Relaxed surfaces of Sb3O7F (Cmmm)

Miller indices refer to the conventional cell with roughly a = 6.5 Å, b = 11.0 Å, c = 3.8 Å. A slab's termination, or an adsorbate's site, needn't be the most stable one. Unless it was free, the lattice is the bulk crystal's, which may come from another functional.

A (110) slab with F3SbO beyond the crystal's formula (8 F, 36 O and 16 Sb atoms), relaxed in r2SCAN:
60
Lattice="3.7836 0 0 0 12.5954 0 0 0 30.8267" pbc="T T F"
F 0 2.567 6.668
F 0 5.484 7.952
O 1.892 3.599 8.157
Sb 0 3.452 8.32
O 1.892 0.025 9.377
O 0 1.927 9.589
O 0 8.23 9.613
O 1.892 6.129 9.754
Sb 0 6.333 9.924
Sb 0 12.549 9.956
O 0 10.683 10.114
O 0 4.303 10.155
Sb 0 9.142 11.384
O 1.892 2.855 11.522
Sb 0 2.86 11.628
O 0 0.758 11.728
O 1.892 9.268 11.717
O 0 6.987 11.786
F 0 4.596 12.644
F 0 11.036 12.7
O 0 8.615 13.521
O 1.892 0.131 13.618
O 0 2.27 13.556
Sb 0 0.176 13.744
O 1.892 6.31 13.668
Sb 0 6.555 13.756
O 0 5.02 15.161
O 0 11.334 15.181
Sb 0 3.032 15.449
O 1.892 3.03 15.36
Sb 0 9.345 15.377
O 1.892 9.347 15.466
O 0 1.043 15.646
O 0 7.357 15.666
Sb 0 5.822 17.071
Sb 0 12.201 17.082
O 1.892 6.067 17.159
O 1.892 12.246 17.209
O 0 3.762 17.306
O 0 10.107 17.27
F 0 1.341 18.127
F 0 7.78 18.183
O 0 5.39 19.041
O 1.892 3.109 19.11
O 0 11.619 19.099
Sb 0 9.517 19.199
O 1.892 9.522 19.305
Sb 0 3.235 19.443
O 0 1.694 20.712
O 0 8.074 20.672
Sb 0 6.044 20.903
Sb 0 12.424 20.87
O 1.892 6.248 21.072
O 0 4.147 21.214
O 0 10.45 21.238
O 1.892 12.351 21.45
Sb 0 8.925 22.507
O 1.892 8.778 22.67
F 0 6.893 22.875
F 0 9.81 24.159

A (110) slab with F4Sb4O6 beyond the crystal's formula (8 F, 34 O and 16 Sb atoms), relaxed in r2SCAN:
58
Lattice="3.7836 0 0 0 12.5954 0 0 0 30.8267" pbc="T T F"
F 0 1.648 7.063
O 1.892 3.628 7.791
F 0 5.874 7.872
Sb 0 3.253 8.128
O 0 1.934 9.65
O 0 8.307 9.617
O 1.892 12.141 9.561
Sb 0 6.333 9.742
O 1.892 6.2 9.853
Sb 0 12.516 9.938
O 0 4.307 10.007
Sb 0 2.907 11.517
Sb 0 8.862 11.476
F 0 10.861 11.508
O 1.892 2.899 11.605
O 1.892 9.172 11.619
O 0 0.772 11.744
O 0 6.876 11.747
F 0 4.608 12.662
O 0 8.588 13.499
O 0 2.333 13.572
O 1.892 12.551 13.585
O 1.892 6.341 13.692
Sb 0 6.462 13.729
Sb 0 0.333 13.772
O 0 11.31 15.086
O 0 5.027 15.193
O 1.892 3.002 15.42
Sb 0 9.311 15.36
O 1.892 9.375 15.407
Sb 0 3.066 15.467
O 0 7.35 15.634
O 0 1.067 15.741
Sb 0 5.914 17.098
O 1.892 6.036 17.134
Sb 0 12.044 17.055
O 1.892 12.421 17.242
O 0 3.789 17.328
O 0 10.044 17.254
F 0 7.769 18.165
O 0 5.501 19.08
O 0 11.605 19.082
O 1.892 3.205 19.207
O 1.892 9.478 19.222
F 0 1.516 19.319
Sb 0 9.47 19.31
Sb 0 3.515 19.351
O 0 8.07 20.82
Sb 0 12.456 20.889
O 1.892 6.177 20.974
Sb 0 6.044 21.085
O 0 4.07 21.21
O 0 10.443 21.177
O 1.892 0.236 21.266
Sb 0 9.124 22.699
F 0 6.503 22.954
O 1.892 8.749 23.036
F 0 10.729 23.764

A (110) slab with F beyond the crystal's formula (3 F, 14 O and 6 Sb atoms), relaxed in r2SCAN:
23
Lattice="3.7836 0 0 0 6.2977 0 0 0 25.3112" pbc="T T F"
F 0 2.802 6.614
O 0 5.563 8.016
Sb 0 3.606 8.299
O 1.892 3.488 8.366
O 0 2 9.579
Sb 0 0.02 9.827
O 1.892 0.037 9.961
O 0 4.334 10.239
Sb 0 2.839 11.596
O 0 0.762 11.724
O 1.892 2.928 11.678
F 0 4.669 12.656
O 1.892 0.112 13.634
O 0 2.278 13.587
Sb 0 0.2 13.715
O 0 5.004 15.072
O 1.892 3.003 15.35
Sb 0 3.019 15.484
O 0 1.04 15.732
O 1.892 5.849 16.945
Sb 0 5.731 17.012
O 0 3.774 17.295
F 0 0.238 18.698

A (110) slab (4 F, 28 O and 12 Sb atoms), relaxed in r2SCAN with the first 14 atoms held:
44
Lattice="6.2977 0 0 0 7.5671 0 0 0 25.3112" pbc="T T F"
Sb 2.84 0 11.575
Sb 2.84 3.784 11.575
O 2.974 1.892 11.654
O 2.974 5.675 11.654
O 0.747 0 11.758
O 0.747 3.784 11.758
F 4.669 0 12.656
F 4.669 3.784 12.656
O 2.293 0 13.553
O 2.293 3.784 13.553
Sb 0.2 0 13.736
O 0.066 1.892 13.657
Sb 0.2 3.784 13.736
O 0.066 5.675 13.657
F 2.709 0 6.536
O 3.303 2.013 7.908
O 3.303 5.554 7.908
O 5.478 0 7.978
O 5.644 3.784 8.043
Sb 3.544 0 8.213
Sb 3.727 3.784 8.413
O 1.973 0 9.494
O 2.054 3.784 9.628
Sb 6.283 0 9.808
Sb 0.084 3.784 9.867
O 6.286 1.885 9.973
O 6.286 5.682 9.973
O 4.27 0 10.157
O 4.379 3.784 10.265
O 4.958 0 15.046
O 5.067 3.784 15.154
O 3.051 1.898 15.338
O 3.051 5.669 15.338
Sb 2.956 0 15.444
Sb 3.055 3.784 15.503
O 0.986 0 15.683
O 1.066 3.784 15.817
Sb 5.611 0 16.898
Sb 5.793 3.784 17.098
O 3.694 0 17.268
O 3.859 3.784 17.333
O 6.034 1.771 17.403
O 6.034 5.796 17.403
F 0.33 3.784 18.775

A (110) slab (4 F, 28 O and 12 Sb atoms), relaxed in r2SCAN:
44
Lattice="3.7836 0 0 0 12.5954 0 0 0 25.3112" pbc="T T F"
F 0 2.842 6.542
O 1.892 9.547 7.828
O 0 5.579 8
O 0 11.792 7.973
Sb 0 3.623 8.248
O 1.892 3.43 8.316
Sb 0 9.902 8.406
O 0 8.293 9.536
O 0 1.997 9.556
Sb 0 0.053 9.789
Sb 0 6.287 9.818
O 1.892 12.493 9.906
O 1.892 6.363 10
O 0 4.317 10.219
O 0 10.616 10.237
Sb 0 2.847 11.575
O 1.892 9.29 11.584
O 0 0.757 11.697
O 1.892 2.883 11.689
O 0 7.082 11.724
Sb 0 9.114 11.661
F 0 4.669 12.656
F 0 10.966 12.656
O 0 2.255 13.588
O 1.892 6.455 13.622
O 0 8.58 13.614
O 1.892 0.047 13.727
Sb 0 0.223 13.651
Sb 0 6.49 13.737
O 0 5.021 15.093
O 0 11.317 15.074
O 1.892 2.975 15.311
O 1.892 9.44 15.405
Sb 0 3.051 15.493
Sb 0 9.284 15.522
O 0 1.044 15.775
O 0 7.341 15.755
Sb 0 12.031 16.906
O 1.892 5.907 16.995
Sb 0 5.714 17.063
O 0 3.758 17.311
O 0 10.141 17.338
O 1.892 12.386 17.483
F 0 6.495 18.769

A (110) slab with F2Sb2O2 beyond the crystal's formula (6 F, 30 O and 14 Sb atoms), relaxed in r2SCAN:
50
Lattice="3.7836 0 0 0 12.5954 0 0 0 27.4716" pbc="T T F"
O 1.892 5.86 6.502
Sb 0 6.011 6.995
F 0 3.369 7.453
F 0 7.865 7.552
O 1.892 9.648 8.836
O 0 5.529 8.947
O 0 11.937 9.103
O 1.892 3.334 9.218
Sb 0 9.961 9.32
Sb 0 3.523 9.385
O 0 8.321 10.649
O 0 2.002 10.666
O 1.892 6.303 10.716
Sb 0 0.015 10.935
Sb 0 6.37 10.896
O 1.892 12.589 11.133
O 0 4.385 11.208
O 0 10.608 11.259
Sb 0 2.846 12.687
O 1.892 3.037 12.699
Sb 0 9.134 12.664
O 1.892 9.209 12.689
O 0 0.792 12.835
O 0 7.032 12.775
F 0 4.669 13.736
F 0 10.966 13.736
O 0 8.545 14.636
O 0 2.306 14.696
O 1.892 0.128 14.782
Sb 0 0.203 14.808
O 1.892 6.3 14.773
Sb 0 6.492 14.785
O 0 11.325 16.213
O 0 4.952 16.264
O 1.892 9.344 16.339
Sb 0 9.322 16.537
Sb 0 2.968 16.575
O 0 1.017 16.822
O 1.892 3.034 16.756
O 0 7.336 16.805
Sb 0 5.814 18.086
Sb 0 11.972 18.151
O 1.892 6.003 18.253
O 0 9.995 18.369
O 0 3.809 18.525
O 1.892 12.285 18.636
F 0 1.472 19.919
F 0 5.969 20.019
Sb 0 3.326 20.476
O 1.892 3.478 20.97
